Relaxed crystal structures

InAlS3 (Cc), relaxed in r2SCAN:
{"group": "Cc", "cell": {"a": 11.781, "b": 6.746, "c": 7.184, "beta": 123.94}, "sites": [["Al", "4a", 0.125, 0.0764, 0.379], ["In", "4a", 0.4824, 0.0738, 0.4669], ["S", "4a", -0.0046, 0.046, -0.0041], ["S", "4a", 0.3168, 0.1026, 0.0222], ["S", "4a", 0.6523, 0.093, -0.0839]]}

InGaS3 (Cc), relaxed in r2SCAN:
{"group": "Cc", "cell": {"a": 6.761, "b": 11.692, "c": 11.991, "beta": 90.27}, "sites": [["Ga", "4a", 0.1667, -0.0059, 0.19], ["Ga", "4a", 0.836, 0.0082, 0.4386], ["In", "4a", 0.1697, 0.3307, 0.2277], ["In", "4a", 0.8429, 0.3369, 0.4788], ["S", "4a", 0.8485, 0.0234, 0.245], ["S", "4a", 0.8018, 0.3308, 0.2581], ["S", "4a", 0.8642, 0.6499, 0.2033], ["S", "4a", 0.1577, 0.0259, 0.4969], ["S", "4a", 0.2095, 0.3295, 0.4527], ["S", "4a", 0.1522, 0.6535, 0.5063]]}

CdGeS3 (Cc), relaxed in r2SCAN:
{"group": "Cc", "cell": {"a": 11.584, "b": 6.895, "c": 7.033, "beta": 124.11}, "sites": [["Ge", "4a", 0.125, 0.0705, 0.379], ["Cd", "4a", 0.4794, 0.0597, 0.4647], ["S", "4a", -0.0167, 0.0327, -0.0132], ["S", "4a", 0.3032, 0.1255, 0.0137], ["S", "4a", 0.6611, 0.116, -0.0806]]}

InBS3 (Cc), relaxed in r2SCAN:
{"group": "Cc", "cell": {"a": 10.846, "b": 6.398, "c": 6.55, "beta": 122.58}, "sites": [["B", "4a", 0.125, 0.0641, 0.379], ["In", "4a", 0.4792, 0.0756, 0.4635], ["S", "4a", 0.0052, 0.0251, 0.0095], ["S", "4a", 0.2909, 0.1166, 0.0018], ["S", "4a", 0.6637, 0.141, -0.0709]]}

InGaS3 (P-1), relaxed in r2SCAN:
{"group": "P-1", "cell": {"a": 6.753, "b": 6.734, "c": 7.163, "alpha": 118.07, "beta": 117.4, "gamma": 60.77}, "sites": [["Ga", "2i", 0.8683, 0.2208, 0.1595], ["In", "2i", 0.2456, 0.5779, 0.2535], ["S", "2i", 0.246, 0.9437, 0.2281], ["S", "2i", 0.8509, 0.5835, 0.1997], ["S", "2i", 0.6297, 0.2345, 0.3072]]}

InAlS3 (C2/m), relaxed in r2SCAN:
{"group": "C2/m", "cell": {"a": 16.436, "b": 3.764, "c": 7.167, "beta": 101.99}, "sites": [["Al", "4i", 0.0891, 0, 0.7966], ["In", "4i", 0.1516, 0.5, 0.3125], ["S", "4i", 0.1728, 0, 0.0878], ["S", "4i", 0.1708, 0, 0.5734], ["S", "4i", 0.9884, 0.5, 0.2472]]}

MgGeS3 (Cc), relaxed in r2SCAN:
{"group": "Cc", "cell": {"a": 11.516, "b": 6.781, "c": 6.927, "beta": 124.13}, "sites": [["Ge", "4a", 0.125, 0.0771, 0.379], ["Mg", "4a", 0.4775, 0.0694, 0.4647], ["S", "4a", -0.0179, 0.0392, -0.0175], ["S", "4a", 0.3081, 0.1127, 0.018], ["S", "4a", 0.6519, 0.104, -0.0871]]}
